Relaxed structures: I4/mmm TiGa3(112) on Fm-3m Rb2S(110)

3 cells of TiGa3(112) on 2 of Rb2S(110), with [1-10] along [1-10]; the film is strained by +2.9% and +0.9% in the plane and −0.6% along its normal. The learned potential PET-MAD placed the film on the substrate, for up to three pairs of terminations. DFT then relaxed up to 6 Å on each side of the interface, with the rest of the substrate held and the rest of the film rigid, and the same atoms of each slab alone.

The interface (54 Ga, 28 Rb, 14 S and 18 Ti atoms), relaxed in r2SCAN+rVV10:
114
Lattice="5.4566 0 0 0 15.4337 0 0 0 44.8" pbc="T T F"
Rb 2.724 1.824 7.068
Rb 2.725 5.889 7.068
Rb 2.724 9.541 7.068
Rb 2.725 13.605 7.068
S 5.448 7.713 7.3
S 5.448 15.43 7.3
S 2.721 3.857 9.745
S 2.721 11.574 9.745
Rb 5.454 1.948 9.891
Rb 5.452 5.764 9.897
Rb 5.454 9.665 9.891
Rb 5.452 13.481 9.897
S 0 0 12.577
Rb 2.728 1.929 12.577
Rb 2.728 5.788 12.577
S 0 7.717 12.577
Rb 2.728 9.646 12.577
Rb 2.728 13.505 12.577
Rb 0 1.929 15.305
S 2.728 3.858 15.305
Rb 0 5.788 15.305
Rb 0 9.646 15.305
S 2.728 11.575 15.305
Rb 0 13.505 15.305
S 0 0 18.033
Rb 2.728 1.929 18.033
Rb 2.728 5.788 18.033
S 0 7.717 18.033
Rb 2.728 9.646 18.033
Rb 2.728 13.505 18.033
S 2.721 11.563 20.598
Rb 5.449 9.693 20.744
Rb 5.449 13.43 20.749
S 2.72 3.853 20.791
Rb 5.448 1.891 20.885
Rb 5.448 5.774 20.864
Rb 2.718 9.803 23.299
Rb 2.716 1.534 23.44
Rb 2.717 6.043 23.505
Rb 2.714 13.166 23.499
S 5.442 14.799 23.728
S 5.445 8.236 23.807
Ti 5.442 14.287 26.125
Ga 2.714 3.872 26.203
Ti 5.444 8.892 26.169
Ga 1.268 11.62 26.314
Ga 4.161 11.621 26.312
Ga 1.261 1.52 26.495
Ga 4.167 1.52 26.495
Ga 2.716 9.366 26.477
Ga 2.714 14.769 26.461
Ti 5.442 3.872 26.552
Ga 1.288 6.29 26.57
Ga 4.14 6.291 26.57
Ti 2.714 7.598 28.526
Ti 2.714 12.785 28.464
Ga 5.442 12.796 28.525
Ga 5.442 7.662 28.64
Ga 1.317 10.223 28.627
Ga 4.111 10.224 28.627
Ti 2.713 2.491 28.695
Ga 1.35 4.987 28.742
Ga 4.077 4.987 28.742
Ga 1.317 15.361 28.68
Ga 4.111 15.361 28.68
Ga 5.442 2.494 28.761
Ga 2.713 11.376 30.844
Ga 2.714 1.039 30.912
Ti 5.442 1.035 30.914
Ga 1.362 3.627 30.94
Ga 4.064 3.627 30.94
Ga 2.713 6.246 30.884
Ti 5.441 6.228 30.924
Ga 1.36 8.778 30.874
Ga 4.066 8.778 30.874
Ti 5.442 11.352 30.851
Ga 1.353 13.889 30.856
Ga 4.074 13.889 30.856
Ga 1.347 2.213 33.133
Ga 4.085 2.215 33.134
Ti 2.712 4.786 33.132
Ga 5.44 4.79 33.135
Ga 1.347 7.357 33.133
Ga 4.085 7.359 33.134
Ti 2.712 9.931 33.132
Ga 5.44 9.934 33.135
Ga 1.347 12.502 33.133
Ga 4.085 12.504 33.134
Ti 2.712 15.075 33.132
Ga 5.44 15.079 33.135
Ga 2.72 3.389 35.301
Ga 2.72 8.533 35.301
Ga 2.72 13.678 35.301
Ga 1.365 0.801 35.365
Ga 4.075 0.799 35.369
Ga 1.365 5.946 35.365
Ga 4.075 5.944 35.369
Ga 1.365 11.091 35.365
Ga 4.075 11.088 35.369
Ti 5.446 3.343 35.474
Ti 5.446 8.488 35.474
Ti 5.446 13.633 35.474
Ti 2.716 2.022 37.462
Ti 2.716 7.166 37.462
Ti 2.716 12.311 37.462
Ga 1.447 4.508 37.613
Ga 3.991 4.501 37.622
Ga 3.991 9.645 37.622
Ga 1.447 9.652 37.613
Ga 1.447 14.797 37.613
Ga 3.991 14.79 37.622
Ga 5.445 1.655 37.724
Ga 5.445 6.8 37.724
Ga 5.445 11.944 37.724

The strained slab of I4/mmm TiGa3(112) alone (54 Ga and 18 Ti atoms), relaxed in r2SCAN+rVV10:
72
Lattice="5.4566 0 0 0 15.4337 0 0 0 25.6" pbc="T T F"
Ga 2.716 4.152 7.041
Ga 2.716 9.3 7.043
Ga 2.716 14.447 7.043
Ga 1.271 1.317 7.184
Ga 4.157 1.321 7.183
Ga 1.271 6.46 7.185
Ga 4.157 6.462 7.184
Ga 1.271 11.605 7.185
Ga 4.157 11.608 7.184
Ti 5.443 3.859 7.33
Ti 5.444 9.003 7.331
Ti 5.444 14.148 7.331
Ti 2.713 2.476 9.311
Ti 2.713 7.621 9.309
Ti 2.713 12.766 9.308
Ga 1.333 5.022 9.447
Ga 4.094 5.023 9.445
Ga 1.332 10.168 9.447
Ga 4.094 10.168 9.446
Ga 1.333 15.313 9.447
Ga 4.094 15.313 9.446
Ga 5.442 2.409 9.488
Ga 5.442 7.553 9.488
Ga 5.442 12.698 9.488
Ti 5.442 1.039 11.711
Ga 2.714 1.052 11.652
Ga 1.36 3.61 11.68
Ga 4.067 3.61 11.679
Ga 2.714 6.197 11.651
Ti 5.442 6.184 11.712
Ga 1.36 8.755 11.679
Ga 4.067 8.755 11.679
Ga 2.714 11.342 11.651
Ti 5.442 11.328 11.711
Ga 1.36 13.899 11.679
Ga 4.067 13.899 11.679
Ga 1.347 2.2 13.925
Ga 4.085 2.201 13.926
Ti 2.712 4.773 13.924
Ga 5.44 4.777 13.926
Ga 1.347 7.344 13.925
Ga 4.085 7.346 13.926
Ti 2.712 9.918 13.924
Ga 5.44 9.921 13.926
Ga 1.347 12.489 13.925
Ga 4.085 12.491 13.926
Ti 2.712 15.062 13.924
Ga 5.44 15.066 13.926
Ga 2.72 3.375 16.092
Ga 2.72 8.52 16.092
Ga 2.72 13.665 16.092
Ga 1.365 0.788 16.157
Ga 4.075 0.786 16.161
Ga 1.365 5.933 16.157
Ga 4.075 5.931 16.161
Ga 1.365 11.077 16.157
Ga 4.075 11.075 16.161
Ti 5.446 3.33 16.265
Ti 5.446 8.475 16.265
Ti 5.446 13.619 16.265
Ti 2.716 2.008 18.254
Ti 2.716 7.153 18.254
Ti 2.716 12.297 18.254
Ga 1.447 4.495 18.405
Ga 3.991 4.488 18.413
Ga 1.447 9.639 18.405
Ga 3.991 9.632 18.413
Ga 1.447 14.784 18.405
Ga 3.991 14.777 18.413
Ga 5.445 1.642 18.515
Ga 5.445 6.787 18.515
Ga 5.445 11.931 18.515
